Relaxed surfaces of Mg3Co2 (P4132)

Miller indices refer to the conventional cell with roughly a = 6.8 Å. A slab's termination, or an adsorbate's site, needn't be the most stable one. Unless it was free, the lattice is the bulk crystal's, which may come from another functional.

A (210) slab (24 Co and 36 Mg atoms, net moment 31.2 μB), relaxed in RPBE:
60
Lattice="6.8771 0 0 0 15.3776 0 0 0 23.252" pbc="T T F"
Mg 6.188 11.799 7.052
Mg 1.762 2.806 7.229
Mg 3.73 0.171 7.27
Mg 2.17 13.067 7.616
Co 6.542 14.449 7.595
Mg 0.594 6.924 7.867
Mg 4.964 3.897 8.29
Co 5.66 9.256 8.327
Mg 1.658 9.75 8.264
Co 4.152 11.179 8.486
Co 1.366 0.421 8.57
Mg 4.194 6.93 8.559
Co 4.742 13.456 8.785
Mg 5.704 0.952 9.202
Co 2.183 4.736 9.216
Co 0.498 3.054 9.447
Mg 3.115 2.274 9.856
Co 2.968 14.689 9.907
Mg 6.35 11.06 10.01
Mg 0.318 13.874 10.107
Mg 6.432 5.588 10.167
Co 6.41 8.368 10.328
Mg 2.406 11.922 10.31
Mg 3.819 9.392 10.374
Mg 2.081 7.102 10.593
Co 3.918 4.871 10.83
Co 5.623 3.042 11.041
Mg 0.96 1.025 11.325
Mg 4.802 13.01 11.49
Co 4.685 7.188 11.628
Co 1.246 9.727 11.624
Mg 1.363 3.906 11.762
Mg 4.398 0.513 11.927
Co 2.184 13.873 12.211
Co 0.479 12.045 12.422
Mg 5.52 9.813 12.659
Mg 5.845 4.993 12.942
Mg 0.381 7.523 12.878
Co 2.972 8.547 12.924
Mg 3.756 3.041 13.145
Mg 2.994 11.327 13.085
Mg 2.911 5.855 13.242
Co 6.407 2.227 13.345
Mg 6.553 14.641 13.396
Co 3.937 13.861 13.805
Mg 2.266 0.585 14.05
Co 5.622 12.179 14.036
Co 1.304 3.459 14.467
Co 4.805 1.117 14.682
Mg 0.756 9.985 14.693
Co 0.713 5.736 14.766
Co 2.221 7.659 14.925
Mg 5.096 7.166 14.988
Mg 1.525 13.018 14.962
Mg 4.032 9.991 15.385
Mg 5.609 3.848 15.636
Co 3.104 2.467 15.657
Mg 0.291 1.367 15.982
Mg 5.201 14.109 16.023
Mg 2.75 5.117 16.2

A (210) slab with H added as an adsorbate (24 Co, 1 H and 36 Mg atoms, net moment 31 μB), relaxed in RPBE with the first 36 atoms held:
61
Lattice="6.8771 0 0 0 15.3776 0 0 0 23.252" pbc="T T F"
Mg 6.188 11.799 5.802
Mg 3.73 0.171 6.02
Mg 1.762 2.806 5.979
Co 6.542 14.449 6.345
Mg 2.17 13.067 6.366
Mg 0.594 6.924 6.617
Mg 4.964 3.897 7.04
Mg 1.658 9.75 7.014
Co 5.66 9.256 7.077
Co 4.152 11.179 7.236
Co 1.366 0.421 7.32
Mg 4.194 6.93 7.309
Co 4.742 13.456 7.535
Mg 5.704 0.952 7.952
Co 2.183 4.736 7.966
Co 0.498 3.054 8.197
Mg 3.115 2.274 8.606
Co 2.968 14.689 8.657
Mg 6.35 11.06 8.76
Mg 6.432 5.588 8.917
Mg 0.318 13.874 8.857
Co 6.41 8.368 9.078
Mg 3.819 9.392 9.124
Mg 2.406 11.922 9.06
Mg 2.081 7.102 9.343
Co 3.918 4.871 9.58
Co 5.623 3.042 9.791
Mg 0.96 1.025 10.075
Mg 4.802 13.01 10.24
Co 4.685 7.188 10.378
Co 1.246 9.727 10.374
Mg 1.363 3.906 10.512
Mg 4.398 0.513 10.677
Co 2.184 13.873 10.961
Co 0.479 12.045 11.172
Mg 5.52 9.813 11.409
Mg 0.384 7.523 11.629
Mg 5.859 4.988 11.707
Co 2.98 8.545 11.677
Mg 2.999 11.332 11.833
Mg 3.756 3.043 11.889
Mg 2.896 5.856 11.99
Co 6.4 2.213 12.093
Mg 6.552 14.64 12.143
Co 3.938 13.87 12.558
Mg 2.257 0.592 12.796
Co 5.62 12.178 12.787
Co 1.276 3.47 13.208
Co 4.794 1.114 13.429
Mg 0.769 9.997 13.423
Co 0.71 5.778 13.573
Mg 5.071 7.161 13.713
Co 2.233 7.677 13.684
Mg 1.527 13.03 13.709
Mg 4.009 9.969 14.133
Co 3.09 2.481 14.397
Mg 5.596 3.856 14.391
Mg 0.281 1.367 14.727
H 1.225 6.775 14.797
Mg 5.205 14.105 14.775
Mg 2.754 5.13 14.927
